Relaxed crystal structures

Li2AgAlP2 (P-4m2), relaxed in r2SCAN:
{"group": "P-4m2", "cell": {"a": 4.067, "c": 5.941}, "sites": [["Li", "1b", 0.5, 0.5, 0], ["Li", "1d", 0, 0, 0.5], ["Al", "1a", 0, 0, 0], ["Ag", "1c", 0.5, 0.5, 0.5], ["P", "2g", 0, 0.5, 0.227]]}

Li2BaMgN2 (P-4m2), relaxed in r2SCAN:
{"group": "P-4m2", "cell": {"a": 3.742, "c": 6.562}, "sites": [["Li", "2f", 0.5, 0.5, 0.1715], ["Mg", "1a", 0, 0, 0], ["Ba", "1d", 0, 0, 0.5], ["N", "2g", 0, 0.5, 0.1922]]}
